Relaxed structures from a DFT study of H2 adsorbed on Si-terminated CoSi2(111) precovered with 8.1 Cl per nm²

They can include metastable forms and reference structures, such as a clean host or a free molecule. Learned potentials proposed many of the starting structures, and made any amorphous part.

A slab (Cl9Co36H2Si72), relaxed in rev-vdW-DF2 with the first 54 atoms held:
119
Lattice="11.3475 0 0 -5.6737 9.8272 0 0 0 30" pbc="T T F"
Si 0 2.184 6
Si 3.783 2.184 6
Si 7.565 2.184 6
Si -1.891 5.46 6
Si 1.891 5.46 6
Si 5.674 5.46 6
Si -3.782 8.735 6
Si 0 8.735 6
Si 3.783 8.735 6
Co 1.891 1.092 6.772
Co 5.674 1.092 6.772
Co 9.456 1.092 6.772
Co 0 4.368 6.772
Co 3.783 4.368 6.772
Co 7.565 4.368 6.772
Co -1.891 7.643 6.772
Co 1.891 7.643 6.772
Co 5.674 7.643 6.772
Si 0 0 7.544
Si 3.783 0 7.544
Si 7.565 0 7.544
Si -1.891 3.276 7.544
Si 1.891 3.276 7.544
Si 5.674 3.276 7.544
Si -3.783 6.552 7.544
Si 0 6.552 7.544
Si 3.783 6.552 7.544
Si 1.891 1.092 9.088
Si 5.674 1.092 9.088
Si 9.456 1.092 9.088
Si 0 4.368 9.088
Si 3.783 4.368 9.088
Si 7.565 4.368 9.088
Si -1.891 7.643 9.088
Si 1.891 7.643 9.088
Si 5.674 7.643 9.088
Co 0 0 9.861
Co 3.783 0 9.861
Co 7.565 0 9.861
Co -1.891 3.276 9.861
Co 1.891 3.276 9.861
Co 5.674 3.276 9.861
Co -3.783 6.552 9.861
Co 0 6.552 9.861
Co 3.783 6.552 9.861
Si 0 2.184 10.633
Si 3.783 2.184 10.633
Si 7.565 2.184 10.633
Si -1.891 5.46 10.633
Si 1.891 5.46 10.633
Si 5.674 5.46 10.633
Si -3.782 8.735 10.633
Si 0 8.735 10.633
Si 3.783 8.735 10.633
Si -1.868 3.262 12.14
Si 1.915 3.262 12.14
Si 5.697 3.262 12.14
Si -3.759 6.538 12.14
Si 0.023 6.538 12.14
Si 3.806 6.538 12.14
Si -5.65 9.814 12.14
Si -1.868 9.814 12.14
Si 1.915 9.814 12.14
Co 0.026 2.169 13.017
Co 3.809 2.169 13.017
Co 7.591 2.169 13.017
Co -1.865 5.444 13.017
Co 1.917 5.444 13.017
Co 5.7 5.444 13.017
Co -3.756 8.72 13.017
Co 0.026 8.72 13.017
Co 3.809 8.72 13.017
Si 1.9 1.087 13.541
Si 5.682 1.087 13.541
Si 9.465 1.087 13.541
Si 0.009 4.362 13.54
Si 3.791 4.363 13.541
Si 7.574 4.363 13.541
Si -1.883 7.638 13.541
Si 1.9 7.638 13.541
Si 5.682 7.638 13.541
Si -0.715 2.596 15.295
Si 3.067 2.597 15.295
Si 6.85 2.597 15.295
Si -2.606 5.872 15.295
Si 1.176 5.872 15.295
Si 4.959 5.872 15.295
Si -4.497 9.148 15.295
Si -0.715 9.148 15.295
Si 3.068 9.148 15.295
Co 1.157 1.516 15.618
Co 4.939 1.516 15.618
Co 8.722 1.516 15.618
Co -0.735 4.791 15.618
Co 3.048 4.792 15.618
Co 6.83 4.792 15.618
Co -2.626 8.067 15.618
Co 1.157 8.067 15.618
Co 4.939 8.067 15.618
Si 3.033 0.433 16.633
Si 6.816 0.433 16.633
Si 10.598 0.433 16.634
Si 1.142 3.708 16.634
Si 4.924 3.708 16.634
Si 8.707 3.708 16.634
Si -0.749 6.984 16.633
Si 3.033 6.984 16.634
Si 6.816 6.984 16.634
Cl 3.091 0.399 18.694
Cl 6.88 0.399 18.694
Cl 10.658 0.398 18.695
Cl 1.202 3.673 18.695
Cl 4.985 3.672 18.695
Cl 8.768 3.673 18.695
Cl -0.688 6.945 18.694
Cl 6.877 6.95 18.695
Cl 3.092 6.95 18.695
H -0.651 9.107 21.154
H -0.635 9.094 21.904

A slab (Cl9Co36H2Si72), relaxed in rev-vdW-DF2 with the first 54 atoms held:
119
Lattice="11.3475 0 0 -5.6737 9.8272 0 0 0 30" pbc="T T F"
Si 0 2.184 6
Si 3.783 2.184 6
Si 7.565 2.184 6
Si -1.891 5.46 6
Si 1.891 5.46 6
Si 5.674 5.46 6
Si -3.782 8.735 6
Si 0 8.735 6
Si 3.783 8.735 6
Co 1.891 1.092 6.772
Co 5.674 1.092 6.772
Co 9.456 1.092 6.772
Co 0 4.368 6.772
Co 3.783 4.368 6.772
Co 7.565 4.368 6.772
Co -1.891 7.643 6.772
Co 1.891 7.643 6.772
Co 5.674 7.643 6.772
Si 0 0 7.544
Si 3.783 0 7.544
Si 7.565 0 7.544
Si -1.891 3.276 7.544
Si 1.891 3.276 7.544
Si 5.674 3.276 7.544
Si -3.783 6.552 7.544
Si 0 6.552 7.544
Si 3.783 6.552 7.544
Si 1.891 1.092 9.088
Si 5.674 1.092 9.088
Si 9.456 1.092 9.088
Si 0 4.368 9.088
Si 3.783 4.368 9.088
Si 7.565 4.368 9.088
Si -1.891 7.643 9.088
Si 1.891 7.643 9.088
Si 5.674 7.643 9.088
Co 0 0 9.861
Co 3.783 0 9.861
Co 7.565 0 9.861
Co -1.891 3.276 9.861
Co 1.891 3.276 9.861
Co 5.674 3.276 9.861
Co -3.783 6.552 9.861
Co 0 6.552 9.861
Co 3.783 6.552 9.861
Si 0 2.184 10.633
Si 3.783 2.184 10.633
Si 7.565 2.184 10.633
Si -1.891 5.46 10.633
Si 1.891 5.46 10.633
Si 5.674 5.46 10.633
Si -3.782 8.735 10.633
Si 0 8.735 10.633
Si 3.783 8.735 10.633
Si -1.868 3.262 12.14
Si 1.914 3.262 12.14
Si 5.697 3.262 12.14
Si -3.759 6.538 12.14
Si 0.023 6.538 12.14
Si 3.806 6.538 12.14
Si -5.65 9.814 12.14
Si -1.868 9.814 12.14
Si 1.914 9.814 12.14
Co 0.026 2.169 13.017
Co 3.808 2.169 13.017
Co 7.591 2.169 13.017
Co -1.865 5.444 13.017
Co 1.917 5.444 13.017
Co 5.7 5.444 13.017
Co -3.756 8.72 13.017
Co 0.026 8.72 13.017
Co 3.808 8.72 13.017
Si 1.9 1.087 13.541
Si 5.682 1.087 13.541
Si 9.465 1.087 13.541
Si 0.009 4.362 13.541
Si 3.791 4.362 13.541
Si 7.574 4.363 13.541
Si -1.883 7.638 13.541
Si 1.9 7.638 13.541
Si 5.682 7.638 13.541
Si -0.715 2.596 15.295
Si 3.067 2.597 15.295
Si 6.85 2.597 15.295
Si -2.607 5.872 15.295
Si 1.176 5.872 15.295
Si 4.958 5.872 15.295
Si -4.498 9.148 15.295
Si -0.715 9.148 15.295
Si 3.067 9.148 15.295
Co 1.157 1.516 15.619
Co 4.939 1.516 15.618
Co 8.722 1.516 15.618
Co -0.735 4.792 15.618
Co 3.048 4.792 15.618
Co 6.83 4.792 15.618
Co -2.626 8.067 15.618
Co 1.157 8.067 15.618
Co 4.939 8.067 15.618
Si 3.033 0.433 16.634
Si 6.815 0.433 16.633
Si 10.598 0.433 16.634
Si 1.142 3.709 16.634
Si 4.924 3.708 16.634
Si 8.707 3.708 16.634
Si -0.75 6.984 16.633
Si 3.033 6.984 16.633
Si 6.815 6.984 16.634
Cl 3.095 0.397 18.695
Cl 6.875 0.401 18.694
Cl 10.657 0.397 18.695
Cl 1.202 3.675 18.695
Cl 4.984 3.673 18.694
Cl 8.768 3.673 18.694
Cl -0.692 6.948 18.694
Cl 3.096 6.947 18.694
Cl 6.876 6.949 18.694
H 1.161 8.006 21.17
H 1.163 7.999 21.921

A slab (Cl9Co36H2Si72), relaxed in rev-vdW-DF2 with the first 54 atoms held:
119
Lattice="11.3475 0 0 -5.6737 9.8272 0 0 0 30" pbc="T T F"
Si 0 2.184 6
Si 3.783 2.184 6
Si 7.565 2.184 6
Si -1.891 5.46 6
Si 1.891 5.46 6
Si 5.674 5.46 6
Si -3.782 8.735 6
Si 0 8.735 6
Si 3.783 8.735 6
Co 1.891 1.092 6.772
Co 5.674 1.092 6.772
Co 9.456 1.092 6.772
Co 0 4.368 6.772
Co 3.783 4.368 6.772
Co 7.565 4.368 6.772
Co -1.891 7.643 6.772
Co 1.891 7.643 6.772
Co 5.674 7.643 6.772
Si 0 0 7.544
Si 3.783 0 7.544
Si 7.565 0 7.544
Si -1.891 3.276 7.544
Si 1.891 3.276 7.544
Si 5.674 3.276 7.544
Si -3.783 6.552 7.544
Si 0 6.552 7.544
Si 3.783 6.552 7.544
Si 1.891 1.092 9.088
Si 5.674 1.092 9.088
Si 9.456 1.092 9.088
Si 0 4.368 9.088
Si 3.783 4.368 9.088
Si 7.565 4.368 9.088
Si -1.891 7.643 9.088
Si 1.891 7.643 9.088
Si 5.674 7.643 9.088
Co 0 0 9.861
Co 3.783 0 9.861
Co 7.565 0 9.861
Co -1.891 3.276 9.861
Co 1.891 3.276 9.861
Co 5.674 3.276 9.861
Co -3.783 6.552 9.861
Co 0 6.552 9.861
Co 3.783 6.552 9.861
Si 0 2.184 10.633
Si 3.783 2.184 10.633
Si 7.565 2.184 10.633
Si -1.891 5.46 10.633
Si 1.891 5.46 10.633
Si 5.674 5.46 10.633
Si -3.782 8.735 10.633
Si 0 8.735 10.633
Si 3.783 8.735 10.633
Si -1.868 3.262 12.14
Si 1.915 3.262 12.14
Si 5.697 3.262 12.14
Si -3.759 6.538 12.14
Si 0.023 6.538 12.14
Si 3.806 6.538 12.14
Si -5.65 9.814 12.14
Si -1.868 9.814 12.14
Si 1.914 9.814 12.14
Co 0.026 2.169 13.017
Co 3.809 2.169 13.017
Co 7.591 2.169 13.017
Co -1.865 5.444 13.017
Co 1.917 5.445 13.017
Co 5.7 5.444 13.017
Co -3.756 8.72 13.017
Co 0.026 8.72 13.017
Co 3.809 8.72 13.017
Si 1.9 1.087 13.54
Si 5.682 1.087 13.541
Si 9.465 1.087 13.54
Si 0.009 4.363 13.54
Si 3.791 4.363 13.541
Si 7.574 4.363 13.541
Si -1.883 7.638 13.541
Si 1.9 7.638 13.541
Si 5.682 7.638 13.541
Si -0.715 2.597 15.294
Si 3.067 2.597 15.295
Si 6.85 2.597 15.295
Si -2.607 5.873 15.295
Si 1.176 5.873 15.295
Si 4.958 5.873 15.295
Si -4.498 9.148 15.295
Si -0.715 9.148 15.295
Si 3.067 9.148 15.295
Co 1.156 1.516 15.617
Co 4.939 1.516 15.618
Co 8.722 1.516 15.617
Co -0.735 4.792 15.617
Co 3.048 4.792 15.618
Co 6.83 4.792 15.618
Co -2.626 8.068 15.618
Co 1.156 8.068 15.618
Co 4.939 8.068 15.618
Si 3.033 0.433 16.633
Si 6.816 0.433 16.633
Si 10.598 0.433 16.634
Si 1.141 3.709 16.634
Si 4.924 3.708 16.634
Si 8.707 3.709 16.634
Si -0.75 6.984 16.633
Si 3.033 6.985 16.634
Si 6.815 6.984 16.634
Cl 3.092 0.399 18.694
Cl 6.879 0.399 18.694
Cl 10.659 0.398 18.694
Cl 1.202 3.674 18.694
Cl 4.985 3.672 18.695
Cl 8.767 3.674 18.694
Cl -0.689 6.947 18.694
Cl 3.092 6.95 18.695
Cl 6.878 6.95 18.695
H -0.666 9.125 21.162
H -0.696 9.142 21.913
